Relaxed structures: amorphous Si61H34O5 at 1.906 g/cm³

A learned potential made each cell by melting and quenching, and DFT then relaxed it at 0 K.

A cell of the glass, at a fixed density (H44O7Si79), relaxed in r2SCAN+rVV10:
130
Lattice="12.7429 0 0 0 12.7429 0 0 0 12.7429" pbc="T T T"
Si 7.069 2.508 0.244
Si 11.228 4.522 0.184
H 12.698 4.745 0.176
H 5.971 12.227 0.188
Si 3.138 5.53 0.253
Si 7.267 0.2 0.4
H 6.212 8.153 0.431
H 12.126 9.11 0.447
H 1.448 2.365 0.515
H 9.157 10.63 0.524
Si 4.764 8.159 0.64
O 4.196 6.655 0.806
O 3.391 11.055 0.78
Si 0.066 12.229 0.782
H 3.42 0.879 1.164
Si 10.71 0.388 1.304
O 2.625 4.575 1.479
Si 8.881 11.741 1.494
Si 8.176 5.811 1.602
H 4.754 3.294 1.904
Si 10.403 5.616 2.036
H 11.157 6.916 2.034
O 4.414 8.993 2
Si 7.293 3.745 2.194
H 0.837 9.485 2.319
Si 3.706 10.433 2.278
H 12.698 2.293 2.387
Si 2.903 1.231 2.519
Si 3.409 3.541 2.505
H 6.46 8.336 2.92
Si 1.059 12.517 2.893
Si 11.951 1.176 3.062
O 4.73 11.418 3.07
H 9.255 9.307 3.247
H 1.295 5.764 3.332
Si 1.633 10.274 3.31
Si 7.281 7.187 3.351
Si 8.51 10.587 3.44
H 7.054 10.321 3.495
Si 4.485 0.139 3.846
H 11.578 8.648 3.789
Si 8.295 2.577 3.891
Si 11.054 4.554 3.995
Si 0.216 5.791 4.363
Si 6.369 1.375 4.532
Si 10.626 2.297 4.512
Si 4.122 4.539 4.501
Si 6.157 5.599 4.534
H 1.438 2.365 4.569
H 9.967 0.157 4.822
Si 12.237 7.952 4.935
H 4.402 8.435 5.128
Si 9.122 11.758 5.313
Si 7.88 4.274 5.442
Si 8.249 7.982 5.407
Si 1.368 9.317 5.423
H 8.051 9.462 5.449
Si 5.013 2.852 5.796
H 5.817 6.4 5.783
Si 1.255 2.64 6.03
Si 9.952 5.11 5.971
Si 3.28 8.051 6.032
Si 3.559 12.407 6.023
Si 7.273 0.087 6.196
Si 10.35 7.366 6.219
H 11.314 9.773 6.183
Si 1.076 4.931 6.315
Si 3.185 5.721 6.282
H 5.703 10.049 6.282
Si 11.782 1.976 6.528
Si 1.517 11.347 6.661
Si 3.28 1.794 6.938
Si 10.566 10.859 6.884
Si 5.518 11.411 6.861
Si 12.183 12.509 7.245
Si 6.635 3.691 7.283
Si 7.436 7.528 7.593
Si 10.822 3.804 7.731
Si 8.492 1.069 7.932
H 9.678 0.126 7.999
H 0.008 8.622 7.969
Si 3.715 8.722 8.219
Si 12.697 5.021 8.317
Si 6.157 5.72 8.387
Si 9.732 7.589 8.433
Si 3.89 5.107 8.465
H 5.163 8.918 8.474
Si 2.304 10.496 8.678
H 12.442 6.381 8.851
Si 9.928 9.901 8.945
Si 3.975 2.717 8.981
Si 7.724 9.247 9.146
H 3.29 7.676 9.178
Si 5.582 11.494 9.173
Si 9.342 2.86 9.262
Si 0.515 9.157 9.271
Si 6.256 2.66 9.353
H 2.977 5.746 9.453
H 10.17 6.632 9.481
Si 6.997 0.49 9.568
Si 12.059 12.733 9.569
H 6.788 5.621 9.732
H 6.424 10.291 9.707
Si 0.612 3.706 10.09
H 0.833 7.986 10.129
Si 0.964 1.427 10.281
Si 11.723 10.545 10.331
Si 3.542 11.661 10.257
H 7.576 8.606 10.486
Si 3.207 1.224 10.598
Si 10.331 1.256 10.602
H 12.056 3.889 10.795
Si 7.744 3.592 10.959
H 1.683 4.265 10.96
H 8.747 11.223 10.966
Si 8.474 12.673 11.194
H 8.499 6.768 11.25
H 10.646 5.27 11.769
H 6.246 6.17 11.833
H 3.597 1.542 11.999
H 3.854 4.699 11.999
Si 7.673 5.787 11.999
O 4.055 8.927 12.115
O 1.578 9.759 12.052
Si 3.126 10.277 12.11
H 1.965 6.226 12.431
Si 0.021 10.207 12.418
Si 0.469 1.53 12.506
Si 10.995 2.202 12.619
H 5.614 2.609 12.602

A cell of the glass, at a fixed density (H44O6Si79), relaxed in r2SCAN+rVV10:
129
Lattice="12.7142 0 0 0 12.7142 0 0 0 12.7142" pbc="T T T"
Si 3.931 2.723 0.029
Si 5.149 10.339 0.181
Si 0.304 7.424 0.259
H 5.116 3.401 0.621
Si 9.434 4.35 0.674
Si 0.432 10.982 0.945
H 3.461 5.89 0.989
Si 10.652 2.435 1.159
Si 12.672 3.656 1.165
H 10.335 8.511 1.189
Si 1.735 9.028 1.196
H 5.56 7.213 1.307
Si 2.831 1.315 1.449
H 5.198 10.709 1.625
Si 12.302 5.912 1.822
Si 6.227 6.019 1.94
Si 7.983 9.221 2.025
H 3.789 0.503 2.246
H 9.135 10.146 2.225
H 7.273 12.69 2.308
H 7.911 3.887 2.383
Si 1.641 2.888 2.544
Si 10.073 5.672 2.461
O 2.342 8.676 2.684
Si 8.194 7.04 2.819
Si 11.912 11.734 2.822
Si 10.373 0.879 2.929
H 6.868 9.746 2.869
H 5.864 2.949 3.171
Si 8.025 0.793 3.304
Si 7.332 2.994 3.417
H 11.313 10.538 3.472
H 3.055 11.553 3.488
Si 2.663 4.671 3.654
H 0.276 12.233 3.731
Si 4.741 5.705 3.773
Si 0.741 5.99 3.82
H 7.956 7.162 4.275
Si 2.123 8.552 4.289
H 4.239 2.004 4.426
Si 10.826 4.578 4.432
Si 0.832 2.213 4.594
O 0.964 7.443 4.56
H 9.411 10.808 4.579
Si 11.195 2.252 4.672
O 12.353 5.166 4.708
H 3.386 8.153 4.919
O 1.652 9.998 4.879
Si 2.574 11.364 4.88
Si 7.409 0.253 5.537
Si 7.641 3.85 5.587
H 6.873 8.273 5.604
Si 5.479 4.613 5.722
Si 4.162 2.667 5.765
H 8.947 6.699 5.82
O 3.923 10.944 5.78
Si 8.664 11.095 5.835
H 12.381 11.269 5.826
Si 2.094 3.73 5.924
H 5.934 12.456 5.902
Si 1.653 0.503 5.983
Si 9.372 5.301 6.056
H 10.394 8.552 6.181
H 2.202 5.093 6.532
Si 7.501 9.224 6.568
H 12.615 5.881 6.754
Si 11.32 1.619 6.917
Si 7.654 2.036 7.047
H 5.197 5.323 6.995
Si 4.694 11.681 7.013
Si 12.151 12.144 7.014
H 4.258 7.275 7.197
H 0.204 8.679 7.195
Si 3.548 1.046 7.3
Si 9.619 8.827 7.44
Si 0.483 2.815 7.624
Si 10.138 11.071 7.637
H 6.402 2.121 7.861
Si 12.494 4.973 7.928
Si 5.848 9.842 8.072
Si 10.218 5.24 8.197
H 7.731 6.478 8.319
Si 9.547 1.829 8.426
H 2.574 6.115 8.459
Si 4.866 7.746 8.463
Si 0.056 8.191 8.597
H 2.198 11.994 8.64
H 6.474 12.618 8.73
Si 10.571 7.412 8.929
H 3.811 3.591 9.041
Si 0.736 11.89 8.955
Si 1.255 6.305 9.113
H 3.409 9.813 9.198
Si 3.236 2.237 9.312
Si 6.631 6.459 9.328
H 6.46 10.229 9.364
Si 9.469 12.402 9.378
H 3.851 7.712 9.537
O 6.225 4.854 9.588
Si 9.382 3.771 9.768
Si 0.947 2.56 9.922
Si 7.286 12.579 9.987
Si 0.536 9.896 10.065
Si 2.798 10.001 10.54
Si 7.175 3.972 10.637
Si 0.312 0.548 10.828
H 6.682 11.554 10.867
Si 4.449 1.287 11.014
Si 6.695 1.751 11.121
Si 9.91 6.99 11.085
Si 10.855 12.353 11.232
Si 10.681 4.757 11.443
Si 1.413 6.114 11.403
Si 7.586 7.157 11.434
Si 0.269 4.126 11.591
H 4.667 5.817 11.587
Si 3.748 11.843 11.645
H 8.261 10.181 11.771
Si 11.815 10.356 11.83
H 2.965 3.768 12.299
Si 3.524 6.433 12.315
H 9.989 0.002 12.383
Si 3.51 8.771 12.403
Si 7.281 9.304 12.484
H 7.116 1.594 12.551
H 10.804 1.777 12.557
Si 10.97 8.377 12.567
Si 7.315 5.138 12.692
Si 1.748 12.611 12.67

A cell of the glass, at a fixed density (H44O6Si79), relaxed in r2SCAN+rVV10:
129
Lattice="12.7142 0 0 0 12.7142 0 0 0 12.7142" pbc="T T T"
Si 3.388 1.98 0.147
Si 4.722 3.966 0.058
H 4.467 7.041 0.147
Si 10.528 8.441 0.065
Si 7.337 10.557 0.282
Si 12.087 1.307 0.469
Si 7.438 6.696 0.564
Si 11.996 10.239 0.617
Si 8.294 2.971 0.782
Si 7.309 0.917 1.089
Si 3.474 11.039 1.188
H 6.669 5.66 1.324
H 12.176 5.714 1.381
Si 8.903 11.958 1.358
Si 10.559 2.902 1.467
Si 5.498 9.738 1.526
H 12.697 0.69 1.7
H 1.173 3.453 1.798
Si 9.418 7.214 1.774
H 7.842 3.864 1.876
Si 10.925 5.263 2.062
Si 2.509 2.878 2.168
Si 4.226 4.433 2.289
H 1.171 8.833 2.528
Si 12.507 9.364 2.725
H 4.02 5.829 2.765
Si 5.714 0.873 2.891
H 11.664 8.133 2.862
H 8.12 5.517 3.115
Si 3.554 12.277 3.188
H 5.863 7.191 3.284
Si 5.717 3.188 3.525
H 11.245 5.215 3.524
Si 6.257 8.623 3.466
Si 10.474 1.714 3.569
Si 9.265 12.334 3.601
Si 8.635 8.45 3.717
Si 2.217 1.365 3.879
H 2.232 9.611 3.937
Si 7.62 4.469 4.037
H 0.248 7.053 4.433
Si 12.668 1.402 4.538
Si 7.122 12.691 4.536
Si 9.707 10.357 4.686
Si 3.124 10.481 4.747
Si 11.997 10.213 4.825
Si 9.159 3.043 5.008
H 7.125 5.226 5.229
Si 5.071 9.323 5.353
H 0.082 2.511 5.53
Si 5.418 2.919 5.79
H 0.683 5.098 5.759
Si 0.171 6.497 5.805
H 12.39 9.152 5.808
Si 3.345 1.821 5.94
Si 8.922 7.662 5.93
Si 12.466 12.265 5.895
Si 7.476 1.713 6.01
Si 5.991 11.315 6.096
H 5.434 4.225 6.485
H 5.645 6.43 6.501
H 7.763 6.952 6.539
Si 1.74 11.165 6.59
Si 10.318 4.079 6.748
Si 10.686 6.377 6.675
H 1.081 7.28 6.683
H 11.686 3.509 6.764
H 2.435 2.474 6.928
Si 9.129 9.822 6.886
Si 4.274 12.696 6.985
Si 5.103 7.696 7.059
H 3.719 7.403 7.508
H 2.898 11.902 7.486
Si 10.88 0.062 7.596
H 3.873 4.652 7.661
Si 8.639 1.045 7.92
Si 7.24 10.636 7.937
H 6.056 2.887 8.232
H 12.57 5.505 8.192
H 2.443 8.673 8.219
H 12.698 2.526 8.275
Si 1.386 9.686 8.399
Si 9.209 3.235 8.606
Si 10.561 10.707 8.568
Si 6.379 8.634 8.818
H 8.023 4.094 8.876
Si 10.479 7.219 8.87
Si 3.434 4.496 9.043
Si 5.235 0.126 9.096
H 2.369 1.024 9.079
Si 12.086 1.409 9.053
O 1.828 4.278 9.111
Si 12 9.015 9.136
Si 0.628 5.343 9.427
Si 5.494 2.358 9.492
Si 7.594 12.351 9.549
O 4.14 3.236 9.771
H 10.929 6.171 9.834
O 1.338 6.773 9.835
Si 8.292 7.674 9.838
O 3.802 5.849 9.873
Si 1.288 0.532 9.992
Si 1.824 10.997 10.321
Si 10.516 2.555 10.381
O 3.443 8.343 10.449
H 12.536 4.853 10.549
Si 4.096 11.354 10.474
O 6.628 2.671 10.629
Si 2.779 6.888 10.612
Si 4.93 9.087 10.645
H 12.23 9.113 10.61
Si 9.534 11.319 10.576
H 9.65 1.639 11.178
Si 8.078 5.773 11.247
H 11.091 3.556 11.312
H 0.934 3.297 11.385
H 9.492 5.313 11.4
Si 8.76 9.323 11.511
Si 1.27 1.925 11.842
Si 6.893 3.823 11.782
Si 6.616 12.536 11.897
H 3.908 4.906 11.984
H 2.522 6.532 12.01
H 11.215 7.364 12.002
Si 4.353 12.582 12.417
H 1.805 8.691 12.521
Si 1.545 10.158 12.556
Si 10.743 12.103 12.578
Si 5.576 8.036 12.706

A cell of the glass, at a fixed density (H44O7Si79), relaxed in r2SCAN+rVV10:
130
Lattice="12.7429 0 0 0 12.7429 0 0 0 12.7429" pbc="T T T"
Si 11.128 2.568 0.092
H 0.048 12.564 0.093
Si 4.042 0.151 0.15
H 8.802 0.549 0.434
H 2.789 0.903 0.459
H 5.959 2.614 0.484
H 5.008 10.428 0.515
H 3.66 4.686 0.601
O 11.12 8.177 0.598
Si 5.47 9.008 0.553
H 11.022 3.931 0.674
H 2.753 11.19 0.801
H 12.298 6.007 0.867
H 0.728 3.954 0.962
Si 7.758 8.963 1.193
Si 1.623 10.26 1.196
Si 3.775 7.544 1.28
Si 9.862 1.069 1.354
H 7.096 5.954 1.446
Si 0.067 11.915 1.441
Si 11.507 6.983 1.663
H 1.784 5.792 2.076
H 1.838 1.556 2.246
Si 10.673 11.766 2.238
Si 1.103 4.481 2.292
Si 7.781 6.963 2.326
Si 5.084 12.549 2.323
Si 8.689 10.536 2.554
H 6.88 4.186 2.687
Si 2.84 9.143 2.742
H 4.764 4.877 2.847
Si 0.721 0.863 2.938
H 2.076 3.555 2.892
H 12.341 1.865 2.999
Si 9.856 5.952 3.019
Si 7.323 12.379 3.037
H 9.167 4.612 3.068
Si 4.477 6.316 3.117
Si 8.619 1.603 3.209
H 3.726 2.634 3.42
Si 4.243 10.761 3.643
Si 4.919 1.796 3.672
Si 6.877 3.086 3.684
Si 12.072 5.05 3.778
Si 12.375 7.397 3.786
Si 6.305 7.313 4.144
Si 1.624 8.28 4.509
Si 9.319 9.739 4.642
Si 10.729 11.611 4.612
Si 10.26 7.603 4.707
Si 2.959 6.383 4.879
Si 5.721 9.435 4.931
O 2.172 4.945 5.025
Si 1.6 0.791 5.141
Si 9.446 0.779 5.229
O 2.17 2.35 5.309
Si 3.341 11.943 5.404
Si 7.26 12.537 5.41
Si 5.106 0.698 5.743
H 8.792 4.446 5.737
Si 7.33 4.09 5.795
Si 12.035 4.06 5.9
Si 1.619 3.74 5.976
Si 7.558 10.344 5.983
H 10.107 7.055 6.081
Si 6.379 6.19 6.203
Si 12.179 11.123 6.382
Si 11.013 1.998 6.549
Si 1.049 9.407 6.488
Si 0.118 0.541 6.913
Si 4.086 6.786 6.856
Si 4.667 9.025 7.007
Si 2.956 10.572 7.264
H 7.648 10.021 7.43
Si 11.762 5.664 7.62
Si 0.456 7.534 7.841
H 7.846 0.139 7.944
H 10.327 5.977 7.858
H 10.066 9.249 7.948
H 9.569 11.631 7.896
Si 4.733 1.158 7.994
Si 6.99 3.284 7.975
Si 7.645 7.04 8.023
Si 10.645 10.619 8.045
Si 2.45 4.099 8.104
Si 4.687 3.486 8.525
Si 2.434 6.389 8.473
Si 6.952 1.064 8.693
Si 10.57 2.255 8.816
Si 3.196 12.334 8.829
H 12.198 4.947 8.863
Si 5.97 8.416 8.882
Si 1.169 0.71 9.03
Si 5.525 6.086 9.055
H 12.7 8.112 9.125
H 9.655 3.369 9.184
Si 7.783 5.091 9.254
H 10.059 0.979 9.377
H 11.877 2.551 9.448
H 11.306 10.783 9.362
H 8.203 11.125 9.554
Si 1.885 2.763 9.945
H 0.283 12.741 9.997
Si 4.094 3.209 10.756
H 0.838 3.372 10.811
Si 2.365 6.59 10.828
H 4.552 10.456 10.892
Si 7.302 0.904 10.979
O 2.004 10.751 11.027
Si 3.491 11.496 10.988
Si 8.366 11.536 10.983
H 1.056 5.908 11.07
H 11.528 6.971 11.125
O 9.867 8.864 11.141
H 9.798 11.945 11.12
Si 6.366 8.396 11.174
H 8.456 1.797 11.256
O 2.192 8.166 11.267
O 12.516 9.294 11.379
H 10.527 2.623 11.479
Si 6.055 6.093 11.476
Si 8.127 5.073 11.568
Si 11.273 8.296 11.712
Si 8.4 9.322 11.766
Si 1.354 9.458 11.783
Si 3.932 5.274 11.999
Si 5.438 1.804 12.075
H 9.193 5.982 12.066
H 8.253 3.732 12.185
H 12.547 2.171 12.704

A cell of the glass, at a fixed density (H44O6Si79), relaxed in r2SCAN+rVV10:
129
Lattice="12.7142 0 0 0 12.7142 0 0 0 12.7142" pbc="T T T"
Si 6.407 0.719 -0.001
H 1.843 11.638 0.087
Si 4.914 9.217 0.21
Si 7.132 4.058 0.335
H 4.104 5.609 0.373
Si 5.579 5.809 0.393
Si 8.633 0.913 0.642
O 2.927 2.692 0.727
Si 5.426 11.409 0.723
H 12.39 11.339 0.969
Si 9.106 11.356 0.966
H 2.051 5.104 1.053
H 4.084 11.867 1.203
Si 0.704 5.63 1.399
Si 8.495 5.556 1.518
Si 5.978 2.418 1.563
Si 11.908 3.842 1.57
H 2.256 8.894 1.699
Si 11.183 11.306 1.851
Si 3.776 2.707 2.124
H 11.862 8.201 2.08
H 1.159 1.289 2.232
Si 3.662 8.734 2.173
Si 6.554 6.164 2.62
H 3.857 7.338 2.648
Si 9.949 4.226 2.757
Si 6.348 10.621 2.762
H 3.396 1.518 2.933
Si 9.07 1.727 2.861
Si 0.007 2.005 2.851
H 3.426 3.92 2.908
Si 11.318 9.255 3
Si 8.055 12.055 3.18
Si 11.053 0.421 3.322
Si 7.153 8.36 3.308
H 3.413 11.577 3.378
Si 1.13 6.418 3.546
H 1.586 7.825 3.636
Si 6.925 2.207 3.652
Si 4.253 10.394 3.727
H 2.282 5.578 3.989
Si 9.447 8.054 3.993
H 1.501 10 4.161
Si 6.657 4.504 4.348
Si 10.067 5.762 4.528
Si 0.105 9.907 4.672
H 2.267 2.643 4.966
Si 0.789 2.519 5.051
Si 12.251 6.191 5.219
Si 11.796 11.94 5.218
H 2.617 0.091 5.333
H 4.248 6.953 5.38
Si 5.496 1.598 5.479
H 3.569 4.245 5.526
Si 7.388 8.298 5.63
Si 8.162 11.894 5.587
Si 4.965 3.851 5.824
Si 8.381 4.859 5.967
Si 4.55 10.54 6.023
Si 3.87 0.051 6.143
Si 12.235 8.286 6.232
Si 9.958 8.837 6.321
Si 0.215 4.345 6.408
Si 0.196 0.76 6.493
Si 6.8 10.289 6.599
Si 10.09 11.143 6.553
Si 7.259 0.948 6.832
Si 3.734 7.091 6.774
H 1.744 9.725 6.916
H 1.567 4.592 6.988
H 2.652 6.103 7.009
H 5.285 4.257 7.218
Si 8.576 2.815 7.263
Si 7.532 6.598 7.266
Si 3.112 9.265 7.278
H 1.186 0.096 7.38
H 11.883 1.347 7.414
H 0.064 8.383 7.609
Si 5.473 6.73 8.342
Si 9.267 7.777 8.322
Si 3.45 0.686 8.377
Si 11.748 4.302 8.442
H 2.345 1.675 8.49
H 3.423 3.787 8.674
Si 10.25 2.543 8.833
H 12.057 10.57 8.847
Si 10.677 11.155 8.802
H 4.659 1.446 8.88
Si 7.085 0.001 9.026
Si 7.011 10.338 8.954
H 8.582 12.691 9.102
Si 10.866 6.353 9.163
H 12.139 7.144 9.157
O 5.114 5.513 9.422
O 0.319 4.41 9.465
Si 8.007 3.166 9.634
Si 3.5 9.467 9.557
H 7.794 4.636 9.843
Si 3.789 4.665 9.793
Si 5.656 8.574 9.778
Si 9.105 9.676 9.756
Si 10.712 0.491 9.922
O 2.53 5.669 10.118
Si 3.267 11.733 10.062
H 0.751 1.736 10.162
H 2.428 8.684 10.233
Si 6.286 1.675 10.463
Si 1.107 5.084 10.714
H 9.681 0.356 10.991
Si 0.009 0.805 11.042
H 4.371 12.133 10.99
H 11.615 3.256 11.1
H 2.799 1.58 11.233
O 4.027 3.777 11.151
H 0.62 10.38 11.151
Si 1.347 11.654 11.397
Si 10.49 6.103 11.478
O 1.474 3.766 11.617
H 0.479 8.019 11.838
Si 8.745 2.747 11.918
Si 2.825 2.906 11.861
Si 6.387 7.674 11.923
H 3.761 9.073 11.98
Si 12.695 6.64 12.108
Si 9.467 9.514 12.145
Si 10.778 3.852 12.175
H 10.968 9.492 12.152
H 12.498 1.447 12.369
Si 8.717 7.304 12.553

A cell of the glass, at a fixed density (H44O7Si79), relaxed in r2SCAN+rVV10:
130
Lattice="12.7429 0 0 0 12.7429 0 0 0 12.7429" pbc="T T T"
Si 1.63 11.447 0.113
Si 6.412 6.116 0.399
Si 12.531 0.167 0.65
Si 7.236 2.255 0.816
Si 0.886 5.658 0.798
H 2.322 1.333 1.068
Si 0.105 2.4 1.079
H 8.806 6.209 1.072
Si 0.821 9.58 1.245
Si 10.059 6.978 1.34
Si 10.67 3.186 1.394
Si 5.755 8.176 1.362
Si 3.706 1.325 1.625
Si 3.086 5.65 1.695
Si 6.684 4.311 1.871
Si 11.565 5.317 1.964
Si 8.276 11.405 1.957
Si 4.269 11.893 2.116
Si 12.211 11.247 2.228
H 0.828 2.816 2.322
Si 7.833 0.872 2.615
H 5.667 11.882 2.616
Si 3.886 7.625 2.682
Si 7.238 9.415 2.702
Si 4.621 4.404 3.029
Si 9.407 8.493 2.978
Si 2.145 9.088 3.087
Si 10.185 10.676 3.123
Si 9.856 1.94 3.213
H 11.776 5.213 3.437
H 9.334 5.146 3.523
H 0.83 0.979 3.645
H 10.921 0.968 3.599
Si 3.737 2.4 3.648
Si 7.872 5.056 3.734
H 1.556 6.025 3.695
Si 2.832 11.177 3.805
Si 0.769 12.259 3.89
H 7.332 6.423 3.975
H 4.376 7.284 4.044
H 2.344 2.589 4.099
H 1.237 8.448 4.088
H 4.936 5.242 4.225
O 6.537 9.622 4.196
H 9.519 7.82 4.295
H 9.599 2.788 4.409
H 4.476 1.601 4.658
O 10.196 11.105 4.722
Si 7.147 0.646 4.872
H 7.605 4.23 4.941
H 3.584 11.239 5.084
Si 1.631 5.754 5.15
H 0.09 12.07 5.2
O 6.195 12.079 5.178
H 2.587 4.642 5.356
H 9.478 6.219 5.424
H 6.591 1.844 5.527
H 11.792 3.874 5.491
Si 6.573 10.532 5.542
O 8.594 0.31 5.592
H 1.017 2.669 5.606
H 2.167 6.95 5.835
Si 9.288 11.625 5.945
H 3.178 9.073 5.965
Si 12.337 5.133 6.074
H 4.936 7.434 6.196
O 8.071 10.559 6.198
H 7.426 7.345 6.447
H 2.584 1.053 6.462
Si 10.504 6.475 6.461
H 10.742 7.938 6.549
H 0.502 9.467 6.477
O 5.522 9.907 6.588
Si 4.398 8.71 6.716
H 1.672 11.545 6.708
Si 1.565 2.069 6.843
H 6.075 3.687 6.902
H 8.905 2.709 6.982
O 10.228 11.821 7.223
Si 0.782 10.588 7.416
H 0.982 7.547 7.573
Si 7.29 6.576 7.715
H 4.375 5.134 7.814
Si 5.839 4.784 7.88
H 4.049 8.552 8.141
Si 11.622 11.845 8.089
H 4.161 12.309 8.053
H 9.881 9.382 8.237
Si 12.724 1.172 8.255
Si 9.341 3.286 8.285
Si 2.299 3.806 8.267
Si 0.256 4.81 8.286
Si 9.373 5.648 8.338
H 6.465 0.438 8.396
Si 0.379 7.073 8.848
H 11.797 7.762 8.934
Si 11.53 3.035 8.967
Si 3.419 12.206 9.346
Si 8.991 9.357 9.428
H 5.197 10.135 9.386
Si 1.984 10.233 9.409
Si 7.266 7.812 9.651
Si 6.904 0.416 9.827
H 4.603 7.12 9.774
Si 1.623 0.849 9.902
Si 8.03 2.489 10.133
Si 6.365 4.144 10.08
Si 7.863 11.172 10.443
Si 11.267 11.519 10.364
Si 2.284 3.041 10.484
Si 1.677 8.098 10.478
Si 6.101 9.635 10.468
Si 9.923 5.85 10.674
Si 0.757 11.598 10.785
Si 3.767 7.321 10.998
Si 4.915 0.036 11.122
Si 11.182 3.864 11.089
Si 7.573 5.97 11.107
Si 4.412 3.613 11.321
Si 10.23 9.643 11.339
Si 10.556 0.28 12.039
Si 0.622 3.852 12.032
Si 10.949 7.574 12.009
Si 9.41 2.375 12.157
Si 4.722 9.081 12.223
Si 4.238 5.599 12.443
Si 0.487 7.76 12.501
Si 9.028 11.311 12.495
Si 5.099 1.858 12.609
Si 3.98 11.219 12.671
